Relaxed structures from a DFT study of a Si dangling bond (backed by three Si, a centre of the Pb family) near the interface of SiO2 on Si0.75Ge0.25(110) strained to Si

They can include metastable forms and reference structures, such as a clean host or a free molecule. Learned potentials proposed many of the starting structures, and made any amorphous part.

A reaction's end (Ge24H6O73Si128, charge +1, net moment 1 μB), relaxed in r2SCAN:
231
Lattice="10.8886 0 0 0 11.5491 0 -0.1192 0.8476 31.2664" pbc="T T T"
Si 1.499 4.085 0.528
Si 1.521 0.318 0.595
Si 7.955 2.178 0.601
Si 2.86 6.021 0.65
Si 7.962 6.074 0.6
Si 1.43 7.859 0.599
Si 2.917 2.209 0.749
Si 2.674 9.827 0.655
Si 6.663 0.211 0.795
Si 6.677 4.138 0.814
Si 6.702 8.036 0.801
Si 8.086 9.918 0.777
Si 9.503 2.199 2.44
Si 0.018 4.12 2.444
Si 9.477 6.017 2.45
Si 0.017 0.293 2.482
Ge 0.004 7.938 2.553
Si 9.544 9.922 2.599
Si 4.011 6.077 2.697
Si 3.771 9.607 2.673
Si 5.564 0.564 2.792
Si 4.029 2.296 2.786
Ge 5.429 4.191 2.805
Ge 5.454 7.974 2.793
H 4.387 11.06 2.826
Si 1.24 0.267 4.523
Si 8.194 2.222 4.469
Si 1.281 4.153 4.484
Si 8.21 6.049 4.497
Si 2.668 6.039 4.604
Si 1.258 7.906 4.616
Ge 8.206 9.899 4.594
Si 6.841 0.306 4.693
Ge 2.618 2.195 4.658
Si 6.859 4.143 4.669
Si 6.835 7.951 4.699
Ge 2.595 9.865 4.701
Si 10.863 0.246 6.506
Ge 9.484 2.178 6.492
Ge -0.009 4.159 6.501
Si 4.077 6.04 6.51
Si 9.488 6.081 6.478
Si 5.446 0.263 6.584
Ge 4.075 2.216 6.604
Si 5.473 4.147 6.564
Si 5.436 7.963 6.588
Si 10.848 7.971 6.568
Si 4.09 9.889 6.582
Si 9.518 9.893 6.584
Ge 8.122 6.054 8.438
Ge 1.346 0.267 8.476
Si 6.791 0.263 8.506
Si 2.7 2.221 8.544
Si 8.126 2.188 8.473
Si 1.338 4.109 8.49
Si 6.772 4.098 8.505
Ge 2.721 6.05 8.483
Si 1.339 7.993 8.485
Si 6.754 8.002 8.537
Si 2.736 9.873 8.515
Si 8.147 9.897 8.502
Si 9.49 2.186 10.4
Si -0.012 4.085 10.418
Si 4.08 6.084 10.44
Ge 9.544 6.06 10.412
Si 0.017 8.017 10.44
Si 9.514 9.899 10.42
Si -0.034 11.818 10.444
Si 4.013 2.201 10.477
Ge 5.417 4.122 10.471
Si 5.432 7.986 10.488
Si 4.037 9.861 10.481
Ge 5.405 11.814 10.459
Si 8.135 2.191 12.33
Si 2.679 2.186 12.405
Si 1.321 4.101 12.36
Si 6.785 4.093 12.423
Ge 2.678 6.063 12.362
Ge 8.135 6.052 12.397
Si 1.31 8.018 12.415
Si 6.747 7.992 12.444
Si 2.707 9.899 12.427
Ge 8.164 9.898 12.393
Si 1.345 11.805 12.366
Si 6.779 11.833 12.412
Si 4.058 2.171 14.313
Ge 9.522 2.217 14.262
Si 5.427 4.072 14.342
Si 0.01 4.151 14.305
Ge 4.102 6.065 14.34
Si 9.532 6.062 14.319
Si 5.42 11.825 14.331
Si -0.027 7.979 14.364
Si 5.427 8.033 14.401
Si 4.033 9.919 14.397
Si 9.489 9.865 14.381
Ge 0.016 11.781 14.356
Si 1.457 4.099 16.163
Ge 8.081 6.053 16.208
Si 2.777 2.167 16.271
Ge 8.202 2.194 16.281
Si 6.741 4.091 16.28
Si 2.728 6.035 16.272
Si 8.081 9.909 16.266
Si 1.353 11.848 16.344
Si 6.758 11.828 16.262
Ge 1.308 7.973 16.373
Si 6.696 8.019 16.393
Si 2.711 9.923 16.383
Si 0.191 4.196 18.083
Si 9.52 5.942 18.066
Si 4.111 2.18 18.225
Si 9.668 2.327 18.192
Si 4.034 5.993 18.213
Si 9.412 9.969 18.178
Si 5.453 11.799 18.219
Si 5.439 4.11 18.251
Si 10.668 7.976 18.262
Si -0.034 11.812 18.274
Si 5.292 7.946 18.369
Si 4.006 9.973 18.385
H 3.183 2.165 19.396
O 8.622 2.755 19.395
O 8.594 5.509 19.365
O 1.05 4.341 19.499
O 6.441 11.742 19.536
O 6.382 4.11 19.612
O 3.095 6.006 19.564
O 8.521 10.099 19.563
O 0.86 11.584 19.637
O 6.106 7.68 19.798
O 3.129 10.265 19.761
Si 7.962 4.132 19.948
Si 1.913 5.347 20.44
Si 0.28 7.93 20.546
Si 7.428 10.866 20.467
Si 1.781 10.649 20.591
O 1.007 6.551 21.025
O 1.08 9.258 21.022
H 9.841 7.968 21.189
Si 6.109 8.201 21.325
O 6.644 9.728 21.311
O 8.279 4.136 21.506
O 8.099 11.898 21.512
O 2.522 4.523 21.676
O 4.627 8.227 21.995
O 1.992 11.47 21.956
O 6.988 7.225 22.296
O 3.135 2.113 22.589
O 4.979 4.007 22.585
Si 3.385 3.704 22.739
Si 7.721 0.85 23.002
O 6.628 2.031 23.002
Si 8.749 4.615 22.954
O 9.197 6.179 23.021
Si 2.118 0.993 23.156
O 10.001 3.741 23.453
Si 8.103 7.288 23.484
O 0.741 1.706 23.628
Si 6.11 3.43 23.606
Si 4.448 8.349 23.601
O 8.419 8.881 23.669
O 9.06 1.294 23.761
O 7.4 4.383 23.844
O 7.038 11.187 23.793
O 3.194 9.277 23.978
Si 10.242 2.304 24.164
O 4.141 6.873 24.217
O 5.815 8.952 24.245
O 2.955 4.067 24.271
Si 7.229 9.73 24.413
O 2.709 11.79 24.47
H 0.373 9.236 24.729
O 0.785 10.096 24.831
O 7.816 6.859 25.044
Si 2.386 10.278 24.962
O 5.365 3.281 25.05
Si 3.918 3.811 25.557
Si 3.621 6.703 25.745
O 10.151 2.54 25.777
O 2.014 6.954 25.831
O 7.577 9.938 25.982
O 10.292 7.16 26.1
O 9.08 4.889 26.323
O 4.019 5.242 26.319
Si 8.813 6.482 26.263
H 6.631 0.724 26.477
O 3.283 2.693 26.523
O 2.858 10.035 26.502
O 4.365 7.852 26.596
Si 9.477 3.445 26.931
Si 0.809 7.038 26.9
Si 6.748 10.911 26.994
O 5.298 10.278 27.229
Si 4.054 9.282 27.284
O 8.136 2.811 27.603
O 8.146 7.038 27.625
O 1.381 1.313 27.775
Si 2.654 2.289 27.935
O 0.882 5.772 27.881
O 1.007 8.316 27.859
O 10.479 3.591 28.202
O 7.47 10.931 28.447
O 9.87 12.058 28.548
O 2.177 3.632 28.717
O 9.67 9.45 28.672
Si 0.795 4.471 28.806
O 3.814 8.895 28.849
O 3.728 1.484 28.851
O 7.315 4.959 28.906
Si 0.548 12.132 28.943
Si 7.461 3.363 28.963
Si 7.417 6.558 28.971
Si 0.342 9.188 29.019
O 5.966 2.78 29.09
O 5.93 7.197 29.085
O 1.104 10.618 29.122
Si 8.932 10.837 29.068
Si 4.744 8.008 29.835
Si 4.798 2.051 29.912
O 8.343 2.961 30.284
O 8.325 6.965 30.271
O 0.69 1.336 30.38
O 0.547 4.868 30.361
O 0.44 8.498 30.483
O 3.788 6.965 30.637
O 8.877 10.908 30.684
O 5.457 0.877 30.82
O 4.022 3.07 30.905
O 5.453 9.03 30.877
H 5.568 5.026 30.98

A reaction's end (Ge24H6O73Si128, charge +1, net moment 1 μB), relaxed in HSE06:
231
Lattice="10.8886 0 0 0 11.5491 0 -0.1192 0.8476 31.2664" pbc="T T T"
Si 1.511 4.097 0.543
Si 1.5 0.324 0.629
Si 7.935 2.167 0.644
Si 7.966 6.083 0.633
Si 2.865 6.039 0.675
Si 1.468 7.904 0.656
Si 2.731 9.883 0.717
Si 2.904 2.206 0.779
Si 6.686 4.141 0.844
Si 6.708 8.04 0.844
Si 8.065 9.943 0.802
Si 6.627 0.227 0.861
Si 0.005 0.305 2.508
Si 9.497 2.208 2.46
Si 0.02 4.123 2.451
Si 9.494 6.028 2.465
Ge 0.015 7.952 2.572
Si 9.539 9.931 2.613
Si 4.027 6.053 2.712
Si 3.987 9.911 2.703
Si 5.346 0.249 2.792
Si 4.048 2.188 2.793
Ge 5.408 4.125 2.818
Ge 5.395 7.995 2.8
Si 1.232 0.276 4.54
Si 8.162 2.193 4.46
Si 1.281 4.17 4.481
Si 8.205 6.043 4.489
Si 6.783 0.295 4.619
Ge 2.611 2.199 4.648
Si 2.669 6.048 4.6
Si 1.296 7.948 4.61
Ge 2.646 9.9 4.644
Ge 8.188 9.904 4.597
Si 6.859 4.136 4.666
Si 6.825 7.95 4.676
Si 10.853 0.238 6.508
Ge 9.463 2.175 6.475
Ge -0.018 4.147 6.49
Si 4.079 6.048 6.501
Si 9.495 6.097 6.46
Si 5.462 0.255 6.561
Ge 4.074 2.214 6.59
Si 5.472 4.145 6.556
Si -0.023 7.978 6.55
Si 5.437 7.969 6.573
Si 4.082 9.904 6.568
Si 9.509 9.893 6.579
Ge 8.128 6.059 8.418
Ge 1.34 0.274 8.47
Si 6.789 0.271 8.489
Si 2.704 2.219 8.532
Si 8.129 2.186 8.466
Si 1.331 4.114 8.479
Si 6.772 4.107 8.491
Ge 2.72 6.049 8.47
Si 1.333 8.004 8.478
Si 6.746 8.014 8.526
Si 2.741 9.871 8.503
Si 8.149 9.896 8.497
Si 9.486 2.192 10.391
Si -0.01 4.081 10.408
Si 4.074 6.094 10.429
Ge 9.542 6.069 10.398
Si 0.021 8.02 10.433
Si 9.509 9.906 10.414
Si -0.033 11.817 10.439
Ge 5.408 11.811 10.446
Si 4.007 2.208 10.467
Ge 5.419 4.121 10.458
Si 5.433 7.985 10.48
Si 4.03 9.868 10.472
Si 8.135 2.192 12.318
Si 1.318 4.106 12.349
Si 2.679 2.185 12.395
Si 6.78 4.099 12.414
Ge 2.679 6.064 12.353
Ge 8.137 6.053 12.384
Si 1.306 8.028 12.409
Si 6.741 7.999 12.438
Si 2.71 9.899 12.422
Ge 8.163 9.899 12.388
Si 1.342 11.809 12.358
Si 6.773 11.843 12.404
Ge 9.521 2.223 14.25
Si 4.054 2.174 14.301
Si 5.424 4.07 14.329
Si 0.013 4.154 14.295
Ge 4.1 6.072 14.334
Si 9.532 6.069 14.307
Ge 0.019 11.78 14.349
Si 5.419 11.825 14.324
Si -0.024 7.981 14.355
Si 5.429 8.036 14.398
Si 4.031 9.924 14.391
Si 9.484 9.868 14.379
Si 1.461 4.102 16.15
Ge 8.076 6.058 16.192
Si 2.781 2.169 16.258
Ge 8.204 2.194 16.269
Si 6.741 4.093 16.258
Si 2.728 6.037 16.267
Si 8.078 9.91 16.262
Si 6.756 11.83 16.251
Si 1.357 11.853 16.333
Ge 1.302 7.977 16.368
Si 6.689 8.024 16.394
Si 2.711 9.925 16.374
Si 9.518 5.941 18.049
Si 0.194 4.2 18.07
Si 4.119 2.181 18.205
Si 9.674 2.332 18.177
Si 5.448 4.106 18.228
Si 4.038 5.986 18.205
Si 9.41 9.978 18.172
Si 5.454 11.797 18.209
Si 10.656 7.978 18.252
Si -0.03 11.816 18.258
Si 5.283 7.947 18.373
Si 4 9.979 18.379
O 8.597 5.5 19.342
H 3.192 2.172 19.373
O 8.637 2.755 19.381
O 1.049 4.346 19.481
O 6.437 11.733 19.522
O 6.394 4.099 19.578
O 3.11 5.972 19.555
O 8.53 10.125 19.556
O 0.861 11.593 19.617
O 3.125 10.288 19.747
O 6.09 7.685 19.799
Si 7.969 4.127 19.932
Si 1.917 5.338 20.43
Si 0.285 7.929 20.533
Si 7.426 10.872 20.463
Si 1.775 10.66 20.579
O 1.024 6.556 20.995
O 1.083 9.262 20.983
H 9.855 7.962 21.188
Si 6.113 8.2 21.329
O 6.651 9.723 21.291
O 8.277 4.136 21.487
O 8.079 11.907 21.511
O 2.504 4.516 21.672
O 1.959 11.471 21.948
O 4.636 8.228 22.003
O 6.997 7.228 22.292
O 3.086 2.108 22.58
O 4.951 3.974 22.573
Si 3.357 3.69 22.739
Si 8.724 4.606 22.945
Si 7.703 0.838 23.01
O 6.614 2.019 23.015
O 9.185 6.165 23.012
Si 2.08 0.985 23.158
O 9.959 3.718 23.453
Si 8.106 7.28 23.491
O 0.705 1.693 23.634
Si 6.084 3.419 23.602
Si 4.454 8.348 23.609
O 8.426 8.871 23.663
O 9.036 1.272 23.778
O 7.363 4.388 23.812
O 7.02 11.163 23.776
O 3.224 9.302 23.979
Si 10.209 2.292 24.179
O 4.112 6.881 24.217
O 5.835 8.92 24.245
O 2.94 4.058 24.268
Si 7.237 9.716 24.41
O 2.683 11.788 24.464
H 0.393 9.206 24.822
O 0.802 10.07 24.834
O 5.345 3.279 25.044
Si 2.397 10.276 24.972
O 7.84 6.855 25.051
Si 3.9 3.809 25.556
O 10.122 2.541 25.785
Si 3.612 6.708 25.75
O 2.011 6.966 25.864
O 7.597 9.938 25.968
O 10.298 7.154 26.138
O 9.072 4.887 26.34
O 4.009 5.243 26.305
Si 8.818 6.481 26.288
H 6.666 0.721 26.481
O 3.264 2.7 26.525
O 2.883 10.03 26.503
O 4.377 7.849 26.586
Si 0.813 7.045 26.941
Si 9.472 3.448 26.954
Si 6.775 10.904 26.99
O 5.322 10.275 27.204
Si 4.083 9.278 27.282
O 8.144 2.812 27.642
O 8.143 7.039 27.642
O 1.394 1.314 27.815
O 0.894 5.782 27.916
O 1.009 8.321 27.898
Si 2.663 2.296 27.951
O 10.493 3.602 28.203
O 7.497 10.904 28.436
O 9.885 12.041 28.569
O 2.185 3.64 28.723
O 9.691 9.444 28.737
O 3.759 1.512 28.849
Si 0.804 4.472 28.825
O 3.864 8.888 28.844
Si 7.472 3.367 29.005
O 7.392 4.963 28.954
Si 7.433 6.559 29
Si 0.556 12.13 28.977
O 5.952 2.853 29.105
O 5.928 7.149 29.096
Si 0.365 9.195 29.07
Si 8.941 10.832 29.097
O 1.124 10.623 29.154
Si 4.769 7.994 29.847
Si 4.812 2.082 29.927
O 8.321 2.928 30.328
O 8.318 6.994 30.303
O 0.675 1.331 30.411
O 0.559 4.859 30.379
O 0.49 8.523 30.534
O 3.785 6.99 30.659
O 8.843 10.926 30.703
O 5.513 0.921 30.805
O 4.005 3.062 30.931
O 5.51 8.999 30.872
H 3.569 10.751 30.857
H 5.582 5.03 31.004

A reaction's end (Ge24H6O73Si128, charge +1, net moment 1 μB), relaxed in HSE06:
231
Lattice="10.8886 0 0 0 11.5491 0 -0.1192 0.8476 31.2664" pbc="T T T"
Si 1.455 4.049 0.536
Si 1.494 0.355 0.619
Si 7.922 2.16 0.626
Si 7.941 6.079 0.623
Si 3.054 5.771 0.711
Si 1.292 8.217 0.706
Si 2.785 9.975 0.747
Si 6.606 0.217 0.846
Si 2.914 2.212 0.784
Si 6.7 8.044 0.85
Si 8.053 9.947 0.803
Si 6.677 4.129 0.852
H 2.254 7.069 1.18
Si 0.001 0.315 2.513
Si 9.477 2.207 2.457
Si -0.002 4.131 2.464
Si 9.458 6.022 2.46
Ge 10.787 7.999 2.631
Si 9.472 9.986 2.649
Si 4.005 9.902 2.731
Si 5.365 0.243 2.801
Si 4.049 2.165 2.804
Si 4.133 5.987 2.773
Ge 5.414 7.992 2.814
Ge 5.471 4.057 2.866
Si 1.229 0.276 4.548
Si 8.185 2.182 4.493
Si 1.278 4.156 4.489
Si 8.204 6.045 4.512
Si 2.662 6.039 4.586
Si 1.301 7.951 4.602
Ge 8.16 9.924 4.645
Si 6.773 0.307 4.65
Ge 2.611 2.199 4.657
Si 6.896 4.113 4.716
Si 6.828 7.945 4.7
Ge 2.637 9.912 4.661
Si 10.861 0.237 6.526
Ge 9.481 2.159 6.502
Ge -0.019 4.15 6.503
Si 4.074 6.045 6.5
Si 9.503 6.09 6.474
Si 5.448 0.266 6.583
Ge 4.069 2.215 6.608
Si 5.467 4.148 6.574
Si -0.019 7.978 6.553
Si 5.428 7.971 6.586
Si 4.085 9.901 6.583
Si 9.519 9.888 6.596
Ge 8.124 6.065 8.43
Ge 1.352 0.264 8.485
Si 6.792 0.266 8.501
Si 2.697 2.225 8.546
Si 8.123 2.191 8.478
Si 1.334 4.109 8.489
Si 6.773 4.104 8.506
Ge 2.717 6.051 8.476
Si 1.34 7.998 8.48
Si 6.747 8.007 8.534
Si 2.742 9.871 8.517
Si 8.145 9.897 8.506
Si 9.488 2.188 10.398
Si -0.015 4.086 10.414
Si 4.079 6.088 10.432
Ge 9.545 6.065 10.405
Si 0.018 8.024 10.432
Si 9.512 9.901 10.419
Si -0.038 11.82 10.443
Si 4.012 2.203 10.473
Ge 5.417 4.126 10.469
Si 5.432 7.987 10.487
Si 4.04 9.86 10.48
Ge 5.405 11.815 10.454
Si 8.134 2.194 12.324
Si 2.676 2.188 12.396
Si 1.32 4.102 12.351
Si 6.786 4.094 12.418
Ge 2.674 6.068 12.352
Ge 8.135 6.055 12.39
Si 1.308 8.025 12.406
Si 6.745 7.994 12.44
Si 2.708 9.902 12.421
Ge 8.162 9.9 12.391
Si 1.345 11.805 12.358
Si 6.778 11.838 12.407
Si 4.057 2.172 14.299
Ge 9.524 2.219 14.252
Si 5.423 4.073 14.327
Si 0.012 4.155 14.296
Ge 4.103 6.07 14.329
Si 9.536 6.067 14.308
Ge 0.018 11.781 14.346
Si 5.418 11.828 14.323
Si -0.026 7.984 14.352
Si 5.426 8.039 14.395
Si 4.033 9.923 14.389
Si 9.487 9.865 14.377
Si 1.463 4.101 16.149
Ge 8.078 6.059 16.191
Si 2.781 2.17 16.255
Ge 8.201 2.195 16.269
Si 6.743 4.093 16.254
Si 2.73 6.038 16.262
Si 8.076 9.912 16.257
Si 6.753 11.828 16.253
Si 1.359 11.852 16.33
Ge 1.308 7.976 16.36
Si 6.691 8.024 16.387
Si 2.711 9.927 16.373
Si 9.521 5.942 18.047
Si 0.196 4.202 18.066
Si 4.118 2.183 18.202
Si 9.674 2.334 18.174
Si 5.449 4.107 18.22
Si 4.042 5.987 18.197
Si 10.659 7.982 18.242
Si 9.41 9.98 18.164
Si -0.032 11.819 18.25
Si 5.448 11.797 18.21
Si 5.285 7.949 18.363
Si 3.996 9.976 18.379
O 8.604 5.502 19.347
H 3.192 2.179 19.372
O 8.645 2.756 19.388
O 1.049 4.347 19.483
O 6.432 11.735 19.529
O 6.395 4.1 19.573
O 3.115 5.976 19.552
O 8.533 10.127 19.554
O 0.854 11.592 19.617
O 6.098 7.686 19.79
O 3.112 10.269 19.753
Si 7.969 4.129 19.925
Si 1.92 5.344 20.421
Si 0.281 7.928 20.52
Si 7.426 10.871 20.457
Si 1.763 10.655 20.573
O 1.031 6.563 20.992
O 1.056 9.268 21.007
H 9.85 7.946 21.176
Si 6.125 8.199 21.317
O 6.658 9.723 21.295
O 8.26 4.139 21.487
O 8.079 11.9 21.515
O 2.509 4.526 21.67
O 4.652 8.223 22.003
O 1.938 11.463 21.954
O 7.011 7.23 22.284
O 3.085 2.112 22.568
O 4.957 3.973 22.575
Si 3.361 3.696 22.729
Si 8.722 4.605 22.938
Si 7.705 0.832 23.01
O 6.618 2.014 23.023
O 9.193 6.16 23.016
Si 2.081 0.993 23.146
O 9.959 3.715 23.441
Si 8.118 7.283 23.479
O 0.706 1.69 23.64
Si 6.089 3.417 23.603
Si 4.478 8.348 23.606
O 8.447 8.875 23.649
O 9.044 1.261 23.776
O 7.369 4.384 23.82
O 7.031 11.163 23.795
O 3.259 9.319 23.973
Si 10.207 2.294 24.171
O 4.128 6.887 24.223
H 0.406 9.633 24.168
O 2.945 4.056 24.262
O 5.857 8.911 24.254
Si 7.258 9.71 24.409
O 2.677 11.786 24.45
O 5.348 3.274 25.046
O 7.835 6.868 25.042
O 0.847 9.895 24.976
Si 2.419 10.273 24.971
Si 3.904 3.808 25.549
Si 3.605 6.701 25.745
O 10.111 2.548 25.778
O 2.001 6.93 25.834
O 7.637 9.915 25.967
O 10.273 7.161 26.169
O 9.046 4.893 26.337
O 4.016 5.24 26.303
Si 8.797 6.489 26.287
O 3.26 2.699 26.519
O 2.907 10.08 26.506
O 4.339 7.846 26.608
H 6.753 12.245 26.564
Si 9.455 3.456 26.941
Si 0.812 7.054 26.909
Si 6.824 10.856 27.014
O 5.356 10.252 27.19
Si 4.088 9.294 27.275
O 8.131 2.817 27.636
O 8.093 7.032 27.637
O 1.373 1.317 27.801
Si 2.646 2.298 27.938
O 0.885 5.793 27.902
O 1.075 8.309 27.89
O 10.476 3.609 28.192
O 7.527 10.778 28.472
O 9.888 11.982 28.572
O 2.168 3.642 28.71
O 3.728 1.506 28.848
Si 0.792 4.482 28.798
O 3.862 8.941 28.849
O 9.756 9.381 28.8
Si 7.454 3.361 28.999
O 7.319 4.956 28.955
Si 7.402 6.552 28.999
Si 0.559 12.12 28.968
O 5.951 2.802 29.112
O 5.907 7.174 29.131
Si 0.446 9.176 29.062
Si 8.975 10.761 29.127
O 1.161 10.624 29.158
Si 4.754 8.045 29.849
Si 4.784 2.067 29.926
O 8.323 2.938 30.315
O 8.306 6.971 30.295
O 0.667 1.327 30.401
O 0.546 4.869 30.359
O 0.641 8.504 30.544
O 3.717 7.045 30.631
O 8.888 10.881 30.734
O 5.438 0.896 30.829
O 3.989 3.081 30.91
O 5.455 9.028 30.914
H 5.531 5.037 31.049
